Relaxed structures: P-6m2 ZrTe(11-20) on C2/m TaTe2(20-1)

3 cells of ZrTe(11-20) on 2 of TaTe2(20-1), with [1-101] along [010]; the film is strained by −2.5% and −4.4% in the plane and +3.9% along its normal. The learned potential PET-MAD placed the film on the substrate, for up to three pairs of terminations. DFT then relaxed up to 6 Å on each side of the interface, with the rest of the substrate held and the rest of the film rigid, and the same atoms of each slab alone.

The interface (12 Ta, 45 Te and 21 Zr atoms), relaxed in r2SCAN+rVV10:
78
Lattice="-7.3418 0 0 1.8355 -9.6761 0 0 0 38.4" pbc="T T F"
Te -3.679 -4.197 6.597
Te -0.008 -4.197 6.597
Te -5.514 -1.117 6.556
Te -1.843 -1.117 6.556
Te -5.516 -7.528 7.056
Te -1.846 -7.528 7.056
Ta -5.516 -3.215 8.523
Ta -1.845 -3.215 8.523
Ta -3.675 -0.436 8.469
Ta -0.004 -0.436 8.469
Ta -3.679 -5.979 8.585
Ta -0.008 -5.979 8.585
Te -3.682 -8.559 9.964
Te -0.011 -8.559 9.964
Te -3.677 -2.242 10.44
Te -0.006 -2.242 10.44
Te -5.513 -5.295 10.497
Te -1.842 -5.295 10.497
Te -5.574 -7.532 13.317
Te -1.906 -1.047 13.332
Te -3.736 -4.287 13.393
Te -1.951 -7.488 13.859
Te -0.107 -4.252 13.898
Te -5.615 -1.038 13.872
Ta 1.379 -9.436 15.306
Ta -4.146 -6.233 15.309
Ta -2.283 -2.96 15.315
Ta 0.258 -6.639 15.439
Ta -3.41 -0.167 15.445
Ta -5.249 -3.397 15.473
Te -3.701 -8.603 16.79
Te -1.865 -5.375 16.781
Te -0.028 -2.136 16.802
Te -0.083 -8.548 17.532
Te -5.591 -5.333 17.537
Te -3.745 -2.093 17.542
Zr -2.248 -9.449 19.443
Zr -0.417 -6.223 19.436
Zr -5.917 -3.002 19.435
Te -3.205 -6.751 19.71
Te -1.366 -3.526 19.712
Te -6.873 -0.3 19.713
Te -0.376 -8.402 21.491
Te -5.884 -5.178 21.49
Te -4.049 -1.952 21.491
Zr -4.862 -7.918 21.685
Zr -3.027 -4.694 21.684
Zr -1.192 -1.468 21.684
Zr -2.106 -9.529 23.552
Te -3.072 -6.818 23.623
Zr -0.271 -6.303 23.553
Te -1.236 -3.593 23.622
Zr -5.777 -3.079 23.553
Te -6.743 -0.368 23.623
Te -0.337 -8.42 25.568
Zr -4.88 -7.906 25.569
Te -5.844 -5.194 25.568
Zr -3.045 -4.68 25.569
Te -4.008 -1.969 25.568
Zr -1.209 -1.455 25.569
Zr -2.153 -9.503 27.508
Zr -0.318 -6.278 27.508
Zr -5.824 -3.052 27.508
Te -3.112 -6.795 27.556
Te -1.277 -3.569 27.556
Te -6.783 -0.344 27.556
Te -0.332 -8.416 29.459
Te -5.839 -5.191 29.459
Te -4.003 -1.966 29.459
Zr -4.833 -7.934 29.605
Zr -2.997 -4.709 29.605
Zr -1.162 -1.484 29.605
Zr -2.485 -9.315 31.065
Zr -0.649 -6.089 31.065
Zr -6.156 -2.864 31.065
Te -3.352 -6.673 31.881
Te -1.516 -3.447 31.881
Te -7.023 -0.222 31.881

The strained slab of P-6m2 ZrTe(11-20) alone (21 Te and 21 Zr atoms), relaxed in r2SCAN+rVV10:
42
Lattice="-7.3418 0 0 1.8355 -9.6761 0 0 0 25.92" pbc="T T F"
Te -3.411 -6.618 6.634
Te -1.575 -3.392 6.634
Te -7.082 -0.167 6.634
Zr -2.586 -9.241 7.502
Zr -0.751 -6.016 7.502
Zr -6.257 -2.79 7.501
Te -0.327 -8.402 9.011
Zr -4.839 -7.903 8.971
Te -5.834 -5.177 9.011
Zr -3.003 -4.678 8.971
Te -3.998 -1.951 9.011
Zr -1.168 -1.452 8.971
Zr -2.139 -9.493 10.98
Te -3.112 -6.779 10.995
Zr -0.303 -6.268 10.98
Te -1.277 -3.553 10.995
Zr -5.81 -3.043 10.98
Te -6.783 -0.328 10.995
Te -0.346 -8.396 12.964
Zr -4.888 -7.883 12.965
Te -5.852 -5.171 12.964
Zr -3.053 -4.657 12.965
Te -4.016 -1.946 12.964
Zr -1.217 -1.432 12.965
Zr -2.161 -9.48 14.903
Zr -0.326 -6.254 14.903
Zr -5.832 -3.029 14.903
Te -3.121 -6.771 14.951
Te -1.285 -3.546 14.951
Te -6.792 -0.32 14.951
Te -0.341 -8.393 16.855
Te -5.847 -5.168 16.855
Te -4.011 -1.942 16.855
Zr -4.841 -7.911 17
Zr -3.006 -4.686 17
Zr -1.17 -1.46 17
Zr -2.493 -9.291 18.461
Zr -0.658 -6.066 18.461
Zr -6.164 -2.841 18.461
Te -3.36 -6.65 19.277
Te -1.525 -3.424 19.277
Te -7.031 -0.199 19.277
